Relaxed structures: amorphous B36Mg36Al28 oxide

A learned potential made each cell by melting and quenching, and DFT then relaxed it at 0 K.

A cell of the glass, with its volume free (Al12B16Mg16O58), relaxed in r2SCAN+rVV10:
102
Lattice="10.4813 0 0 0 10.4813 0 0 0 10.4813" pbc="T T T"
O 2.374 0.767 0.187
Mg 0.369 7.819 0.237
O 2.461 4.747 0.838
O 7.009 2.594 0.86
O 5.541 6.839 0.974
O 8.253 8.17 0.986
O 4.533 3.884 1.435
Al 0.894 5.396 1.368
B 3.489 4.728 1.734
O 3.554 9.352 1.684
Al 6.726 7.849 1.782
O 1.082 7.063 1.932
O 0.304 0.612 1.96
Mg 2.292 0.418 2.108
Al 6.028 3.278 2.134
O 5.977 9.595 2.09
O 10.467 4.266 2.336
B 4.649 9.176 2.492
Mg 8.824 3.121 2.584
B 9.702 0.258 2.68
O 8.534 1.072 2.661
O 7.22 4.364 2.782
O 3.428 5.506 2.876
Mg 2.84 7.541 2.912
Al 6.863 0.432 3.042
O 5.805 1.837 3.18
Mg 10.334 7.785 3.296
O 6.995 7.294 3.418
O 9.62 9.648 3.55
O 9.496 6.076 3.635
O 4.498 8.443 3.597
B 10.283 4.794 3.746
Al 7.742 5.753 3.735
O 2.805 1.034 3.812
O 1.566 8.463 4.055
O 9.376 3.812 4.391
O 1.044 5.003 4.459
Al 2.819 5.031 4.45
O 7.186 10.074 4.544
Mg 4.491 1.674 4.67
Mg 5.941 8.489 4.923
O 3.476 3.461 4.997
O 0.042 1.086 5.09
Al 8.846 10.321 5.108
Al 1.786 0.825 5.16
O 7.556 5.39 5.431
B 1.439 8.668 5.356
O 3.037 6.283 5.579
O 4.727 10.359 5.789
B 9.83 1.839 6.032
O 1.898 9.771 6.016
B 2.764 3.189 6.137
Al 8.892 4.277 6.054
O 0.585 7.821 6.103
O 8.614 1.26 6.282
O 5.658 1.91 6.444
Mg 1.242 5.845 6.408
O 2.37 1.889 6.463
O 9.229 9.298 6.516
B 5.669 0.514 6.59
O 10.249 2.985 6.644
O 5.772 7.421 6.611
Al 6.64 5.89 6.806
B 10.06 8.331 6.925
O 2.262 4.094 7.003
O 9.744 5.612 6.958
O 5.367 4.73 7.144
Mg 4.09 6.294 7.23
Mg 3.491 9.656 7.153
O 7.856 3.714 7.383
O 6.436 10.286 7.433
Al 6.181 3.221 7.508
B 9.077 6.528 7.741
O 3.018 7.882 7.752
Al 1.426 2.77 8.046
O 7.762 6.527 8.045
Mg 8.214 0.28 8.097
O 9.833 7.662 8.109
Mg 6.496 8.445 8.258
Mg 9.327 2.952 8.523
O 1.625 6.149 8.486
O 0.292 1.522 8.685
B 2.243 7.431 8.746
O 3.606 0.244 8.761
O 0.488 4.069 8.959
O 2.916 2.545 9.127
B 0.745 5.358 9.243
O 5.868 2.909 9.255
O 8.007 1.805 9.362
O 7.827 9.326 9.377
B 2.989 1.209 9.497
O 4.49 5.904 9.452
O 5.095 8.212 9.595
Mg 4.181 3.986 9.84
O 2.052 8.118 9.886
B 6.952 2.404 9.994
B 5.041 6.941 10.16
Mg 3.591 9.33 10.179
O 0.101 5.905 10.322
Mg 0.383 0.644 10.385
B 8.61 9.011 10.412
O 9.92 9.458 10.451

A cell of the glass, with its volume free (Al12B16Mg16O58), relaxed in r2SCAN+rVV10:
102
Lattice="10.3679 0 0 0 10.3679 0 0 0 10.3679" pbc="T T T"
O 9.255 4.766 0.038
B 0.888 7.072 0.344
O 4.673 6.635 0.39
O 2.339 9.204 0.414
O 4.112 1.399 0.455
O 4.698 3.731 0.627
O 2.186 6.646 0.556
O 1.785 3.868 0.711
Mg 10.052 0.696 0.783
Al 7.87 5.425 0.999
Mg 3.241 5.145 1.139
O 5.639 9.361 1.093
O 7.697 7.242 1.423
O 0.14 7.376 1.442
O 6.94 3.835 1.523
Mg 0.098 4.2 1.586
B 5.61 3.45 1.694
B 2.028 9.599 1.708
O 8.72 9.716 1.686
O 1.205 0.269 1.947
Mg 5.271 0.8 1.942
O 9.668 2.389 2.069
Al 9.102 8.011 2.214
O 7.27 1.148 2.315
O 8.878 5.163 2.525
Mg 6.095 7.93 2.525
B 7.704 10.23 2.51
Al 8.001 2.723 2.573
O 5.251 2.705 2.733
O 2.683 8.934 2.745
O 3.379 5.172 3.14
Mg 0.916 1.789 3.19
O 1.034 4.746 3.216
B 2.312 4.275 3.338
B 3.808 9.363 3.413
O 7.094 9.44 3.4
O 4.205 0.3 3.523
O 2.483 2.942 3.519
B 8.563 4.783 3.812
Mg 0.384 6.368 3.918
O 9.397 7.776 3.878
O 4.626 8.359 3.872
O 7.778 3.704 4.057
Mg 4.048 2.15 4.23
O 6.627 6.698 4.229
Mg 3.546 6.734 4.322
O 0.788 1.095 4.937
O 9.119 5.475 4.886
O 1.789 6.986 5.065
Al 8.259 7.117 5.055
Mg 6.138 9.63 5.141
B 6.111 6.373 5.478
O 9.497 2.675 5.655
B 0.082 1.805 5.9
O 4.803 6.459 5.852
O 7.76 8.579 5.886
B 1.383 7.82 6.085
O 3.789 2.02 6.193
Mg 8.428 4.077 6.233
Mg 2.025 0.534 6.327
O 7.163 6.103 6.363
O 2.052 8.956 6.365
O 4.798 10.092 6.402
B 8.249 9.674 6.547
O 7.382 0.369 6.559
O 0.357 7.329 6.914
B 4.357 0.88 7.113
O 0.548 1.515 7.201
O 9.436 9.688 7.214
O 2.964 4.687 7.308
Al 4.165 3.261 7.536
Al 4.32 5.846 7.523
Mg 3.705 8.892 7.502
O 5.452 4.446 7.654
O 3.187 0.45 7.908
O 5.332 1.687 7.911
Mg 1.492 5.905 7.974
O 8.582 4.83 8.08
Al 6.928 0.982 8.192
Al 7.31 6.119 8.211
O 3.127 7.11 8.324
Al 9.889 8.219 8.322
Al 9.909 0.781 8.453
O 5.61 6.832 8.506
O 0.438 4.267 8.655
O 8.274 7.551 8.659
O 8.412 1.618 8.827
B 9.516 4.596 9.058
O 3.292 2.919 9.197
O 0.496 7.123 9.409
O 4.418 9.058 9.426
O 6.596 10.031 9.406
Al 1.494 3.145 9.541
O 9.833 9.654 9.578
Mg 2.67 0.497 9.739
O 0.844 1.509 9.713
B 5.629 6.371 9.821
O 6.764 5.638 9.996
Al 3.32 7.749 10.063
Mg 8.031 8.861 10.13
B 5.506 9.512 10.09
B 4.038 2.653 10.36

A cell of the glass, with its volume free (Al13B15Mg15O57), relaxed in r2SCAN+rVV10:
100
Lattice="10.3111 0 0 0 10.3111 0 0 0 10.3111" pbc="T T T"
B 0.908 2.369 0.029
B 8.713 1.559 0.132
O 5.675 5.145 0.2
B 8.415 7.182 0.162
O 0.465 3.743 0.283
B 2.668 5.307 0.575
Mg 0.715 7.69 0.713
O 7.308 7.399 0.918
O 8.309 2.588 0.989
O 4.469 8.393 0.987
O 1.697 1.783 1.11
Mg 9.203 4.41 1.185
O 2.279 6.448 1.343
O 3.299 4.415 1.431
O 1.659 9.299 1.459
Mg 3.603 2.405 1.777
Al 5.996 4.64 1.82
Mg 5.671 9.597 1.946
O 9.549 0.399 2.046
Al 0.957 0.489 2.023
O 5.617 2.939 2.108
O 7.216 0.373 2.329
Al 7.172 2.148 2.277
O 7.636 4.928 2.393
O 10.021 6.969 2.397
B 8.47 10.09 2.538
O 4.123 0.372 2.618
Mg 3.192 8.939 2.56
Al 3.294 5.776 2.675
O 5.136 5.88 2.768
Mg 7.838 7.023 2.778
O 10.032 4.67 3.058
B 0.046 5.979 3.33
B 5.12 7.171 3.297
O 8.531 8.954 3.29
O 6.126 8.041 3.353
O 3.035 2.762 3.729
O 3.807 7.444 3.655
O 1.224 0.629 3.809
O 7.73 2.711 3.867
Al 8.47 4.364 4.001
O 2.791 5.14 4.169
Mg 10.241 8.314 4.162
Mg 4.485 1.281 4.324
B 2.916 3.87 4.529
O 0.418 6.433 4.571
O 1.871 8.825 4.597
O 7.869 6.019 4.683
B 1.997 10.163 4.656
Mg 7.2 9.103 4.868
O 6.221 0.449 4.982
Mg 1.53 2.133 5.1
Al 6.888 2.016 5.327
O 5.368 2.909 5.41
O 2.844 0.552 5.514
O 9.439 3.9 5.486
Mg 3.118 7.56 5.56
O 9.074 8.763 5.719
O 2.688 3.539 5.891
B 7.596 6.531 5.95
O 6.602 7.5 6.071
B 9.33 2.676 6.163
Mg 10.261 5.594 6.257
O 0.175 1.982 6.425
O 8.131 2.149 6.503
Al 4.238 3.265 6.654
O 4.272 8.895 6.731
O 3.283 6.135 6.795
B 9.656 8.86 6.915
O 8.35 6.141 7.022
Al 3.409 0.023 7.252
O 0.42 7.992 7.254
O 4.128 1.713 7.508
Al 5.66 8.094 7.468
B 4.186 5.834 7.706
O 1.736 9.902 7.75
O 4.656 4.475 7.867
O 9.306 9.803 7.866
O 10.307 4.773 8.009
Mg 0.36 1.06 8.115
B 1.308 8.618 8.155
O 4.948 6.763 8.401
Al 8.62 5.114 8.462
O 7.383 3.963 8.665
O 6.699 8.653 8.735
B 4.374 1.486 8.898
O 1.625 2.441 9.018
Al 1.231 4.172 9.042
O 3.972 0.198 9.131
Al 5.771 3.957 9.24
Al 8.173 9.458 9.184
O 1.721 8.103 9.307
O 2.506 5.226 9.558
O 4.929 2.418 9.685
O 7.838 0.634 9.998
O 10.027 1.495 9.972
O 8.834 5.912 10.079
O 9.196 8.268 10.116
Mg 5.615 7.16 10.233
Mg 3.061 9.211 10.227

A cell of the glass, with its volume free (Al12B16Mg16O58), relaxed in r2SCAN+rVV10:
102
Lattice="10.1813 0 0 0 10.1813 0 0 0 10.1813" pbc="T T T"
O 5.992 2.384 0.049
Al 5.277 3.988 0.008
O 8.746 3.966 0.236
B 4.982 9.844 0.237
O 9.498 9.653 0.274
O 2.218 5.767 0.52
O 2.626 1.827 0.565
O 1.587 8.391 0.595
B 1.383 2.441 0.653
Mg 7.479 5.307 0.947
O 6.23 9.899 0.886
O 3.909 9.69 1.017
O 9.834 6.745 1.129
Al 6.64 1.446 1.444
O 7.542 7.202 1.537
O 0.501 2.111 1.618
O 5.47 4.694 1.602
Mg 4.079 6.126 1.646
Al 2.896 0.642 1.836
Al 9.167 3.288 1.818
O 8.26 1.743 1.859
B 1.593 8.566 1.942
Al 1.217 5.85 2.014
Mg 9.652 0.37 2.077
B 8.826 7.035 2.092
Al 6.537 8.59 2.19
O 1.547 9.863 2.424
O 5.077 7.495 2.611
O 7.86 4.282 2.691
O 0.28 4.443 2.669
O 1.631 7.496 2.8
O 8.031 9.382 2.795
O 5.818 2.112 2.916
O 2.834 5.264 2.98
Al 6.153 3.961 3.096
O 3.433 1.44 3.283
O 9.063 6.948 3.396
O 5.547 9.494 3.509
B 4.761 8.372 3.65
B 4.596 2.102 3.789
O 4.406 3.64 3.79
B 3.133 4.217 3.766
B 8.436 9.132 4.085
O 9.766 9.517 4.231
Al 0.508 3.722 4.275
Mg 8.273 5.637 4.531
O 2.236 3.579 4.578
Mg 1.997 1.442 4.69
O 0.082 2.083 4.675
O 6.455 4.872 4.662
Mg 2.038 7.946 4.724
O 3.939 8.159 4.682
Mg 6.258 0.129 5.136
O 7.623 8.874 5.13
O 4.827 1.659 5.16
O 1.583 9.829 5.405
O 9.723 4.562 5.455
B 0.187 9.73 5.45
B 5.436 4.796 5.574
O 4.542 5.744 5.867
O 7.05 1.851 5.993
B 5.698 2.249 6.19
Mg 8.935 2.586 6.188
O 1.285 6.802 6.208
O 5.377 3.675 6.456
O 8.474 6.487 6.547
Mg 4.654 7.715 6.519
Al 10.086 5.783 6.719
O 9.792 9.631 6.658
O 5.599 9.504 6.853
Mg 8.218 8.436 6.984
Mg 3.664 4.552 7.183
O 2.96 8.215 7.373
O 2.163 3.394 7.482
B 1.983 7.151 7.465
Mg 1.461 9.546 7.479
O 5.246 1.598 7.588
B 1.392 2.279 7.702
Mg 7.283 5.439 7.693
B 5.285 0.188 7.798
O 0.017 2.355 7.753
O 8.059 3.649 7.84
O 5.886 6.924 7.896
O 2.08 1.112 7.954
O 2.681 6.016 8.089
O 0.233 5.142 8.335
Mg 7.086 2.074 8.497
O 0.989 7.758 8.463
O 7.823 0.379 8.864
Mg 3.584 1.954 8.915
Al 9.562 3.683 8.878
O 8.562 8.253 8.945
B 5.576 6.521 9.145
O 4.775 10.095 9.079
O 3.833 3.951 9.242
Al 1.974 4.761 9.176
B 8.535 9.587 9.429
O 6.317 5.297 9.463
Mg 2.856 7.506 9.55
O 1.066 3.386 9.902
Al 10.15 7.99 9.926
O 4.701 7.012 10.048

A cell of the glass, with its volume free (Al12B16Mg16O58), relaxed in r2SCAN+rVV10:
102
Lattice="10.2714 0 0 0 10.2714 0 0 0 10.2714" pbc="T T T"
O 9.061 3.125 0.046
Mg 1.302 5.467 0.004
B 8.993 10.233 0.11
O 5.806 4.142 0.17
O 9.635 5.426 0.436
Al 8.696 7.118 0.389
O 3.287 8.248 0.357
O 8.642 8.927 0.434
O 2.542 4.038 0.548
O 7.079 6.276 0.469
Al 1.94 0.358 0.639
O 3.639 0.658 0.766
B 1.694 2.993 0.763
B 6.63 5.075 0.884
O 9.173 0.754 1.239
Al 9.479 2.437 1.639
O 5.655 8.296 1.648
Mg 5.29 10.191 1.596
Al 5.75 3.131 1.69
O 0.878 2.936 1.832
O 4.372 6.305 1.878
O 1.548 6.18 1.966
O 9.722 7.355 1.972
O 6.315 1.543 2.091
O 6.907 4.486 2.104
Mg 2.864 7.653 2.131
O 1.259 0.001 2.222
B 0.262 6.319 2.377
B 5.255 7.247 2.438
Mg 9.414 9.346 2.397
Mg 3.206 4.751 2.541
O 4.447 3.211 2.841
O 8.618 2.624 3.159
Al 7.478 1.259 3.44
O 4.356 0.21 3.524
O 10.081 5.538 3.495
O 7.833 9.828 3.468
B 1.058 0.363 3.552
Mg 7.947 4.504 3.749
O 5.546 7.2 3.737
O 3.14 8.416 3.878
Al 4.797 1.892 4.026
O 8.035 6.544 4.137
O 1.543 1.43 4.199
Mg 7.031 8.247 4.231
O 0.197 9.739 4.172
B 9.329 6.558 4.269
B 3.565 9.643 4.269
O 2.96 5.318 4.479
O 6.421 1.777 4.778
Mg 4.122 6.861 4.935
O 10.19 7.254 5.046
Mg 1.171 5.629 5.085
O 3.84 2.411 5.402
O 3.153 10.105 5.542
Al 2.401 1.494 5.719
O 7.767 4.2 5.722
Al 10.241 8.907 5.679
Mg 4.025 4.253 5.804
O 5.552 5.488 5.892
O 6.573 8.59 6.062
O 10.079 4.31 6.29
B 8.865 3.606 6.38
B 6.637 4.889 6.594
O 8.809 9.285 6.616
Mg 6.827 2.027 6.738
O 3.747 7.611 6.729
B 7.441 9.37 6.708
O 8.764 2.43 7.002
O 1.352 5.812 6.995
O 1.13 8.973 6.971
Al 2.9 9.122 7.015
O 1.659 1.909 7.24
B 0.674 4.728 7.344
O 7.348 6.067 7.271
Mg 5.689 7.226 7.324
O 6.161 3.798 7.469
O 6.9 0.102 7.596
O 3.373 4.305 7.656
Mg 3.021 6.244 7.942
B 8.277 6.037 8.26
O 3.545 10.083 8.271
Mg 10.081 2.022 8.448
Al 2.482 2.953 8.434
O 0.854 4.029 8.538
Mg 10.056 8.855 8.463
Al 4.935 4.218 8.731
O 8.528 4.754 8.724
O 4.803 6.022 8.835
O 8.907 7.133 8.812
O 6.154 8.44 8.83
B 6.335 9.762 8.77
O 4.162 2.526 9.023
O 9.346 0.334 9.137
O 1.753 7.05 9.272
Al 4.286 0.839 9.415
O 5.946 0.349 9.77
B 9.093 4.418 9.927
B 2.14 8.191 9.922
O 1.264 9.273 9.943
O 1.575 1.973 10.02
Mg 5.153 7.365 10.217

A cell of the glass, with its volume free (Al12B16Mg16O58), relaxed in r2SCAN+rVV10:
102
Lattice="10.548 0 0 0 10.548 0 0 0 10.548" pbc="T T T"
Al 4.642 6.335 0.306
Mg 0.15 7.04 0.272
O 10.24 0.939 0.371
Al 7.602 5.577 0.379
O 3.53 5.075 0.476
B 6.463 0.585 0.97
Mg 9.095 2.562 1.019
O 7.502 3.942 0.993
B 6.528 3.018 1.232
O 5.2 3.154 1.193
Mg 6.763 8.241 1.188
O 1.708 3.104 1.331
O 7.159 1.766 1.4
B 10.405 0.347 1.593
O 7.866 6.704 1.648
O 5.082 7.27 1.704
O 0.521 9.722 1.67
O 6.726 10.076 1.778
O 10.103 3.951 2.02
B 0.904 3.781 2.22
Mg 3.537 3.851 2.229
O 0.253 6.855 2.233
O 9.82 1.065 2.604
Mg 9.282 5.709 2.712
Al 0.469 8.449 2.915
B 4.592 6.885 2.957
O 3.603 10.534 3.038
O 3.952 5.709 3.117
O 1.536 4.306 3.354
B 4.136 1.107 3.607
O 3.478 2.325 3.623
O 2.006 8.189 3.646
Mg 6.951 0.113 3.711
Mg 2.096 6.192 3.759
B 9.643 1.368 3.93
O 9.66 8.969 3.897
O 4.708 7.844 3.963
Al 3.402 9.128 4.048
O 8.123 4.655 4.105
O 5.346 1.018 4.305
O 8.305 1.572 4.257
B 8.566 8.301 4.309
O 8.668 6.878 4.375
O 7.386 8.923 4.589
O 0.146 1.652 4.746
B 7.763 5.845 4.721
Mg 2.013 2.959 4.75
Al 7.971 3.151 5.041
O 6.732 6.015 5.546
Mg 6.005 7.854 5.475
O 2.422 6.073 5.677
O 3.466 9.585 5.692
O 6.488 3.208 5.929
Mg 4.905 1.863 6.057
O 9.379 3.174 6.068
B 10.403 2.15 6.155
O 3.656 3.527 6.264
O 1.08 2.8 6.597
Al 3.554 5.248 6.683
O 9.975 1.05 7.042
Al 6.303 4.461 7.146
Mg 1.2 6.396 7.166
Al 3.698 8.839 7.169
O 5.394 8.325 7.293
O 5.992 0.943 7.497
O 3.217 1.333 7.478
O 5.077 5.682 7.504
O 9.925 6.001 7.499
Al 2.532 2.966 7.573
B 8.829 0.78 7.719
B 8.605 6.074 7.719
O 7.881 4.887 7.788
Mg 9.287 3.564 7.94
O 2.451 7.781 7.905
B 6.662 1.978 8.025
O 2.387 4.927 8.04
O 7.831 7.204 7.963
O 8.382 10.115 8.065
O 8.067 1.929 8.172
B 2.86 0.414 8.425
O 5.983 3.119 8.485
Al 5.89 7.132 8.563
O 3.742 9.908 8.591
Mg 5.726 10.043 8.79
Al 8.334 8.631 8.954
O 1.75 0.484 9.213
B 2.788 7.78 9.281
O 2.818 2.935 9.412
O 4.116 7.373 9.534
O 10.145 3.36 9.716
O 6.691 8.55 9.698
Al 2.445 4.622 9.8
Mg 4.735 2.45 9.93
O 9.719 8.472 9.928
O 6.166 5.974 10.002
B 10.247 4.686 10.082
Mg 0.704 9.652 10.121
O 0.906 5.3 10.214
O 9.193 5.538 10.204
O 1.877 8.003 10.23
Mg 1.198 2.058 10.269
O 5.704 0.706 10.396
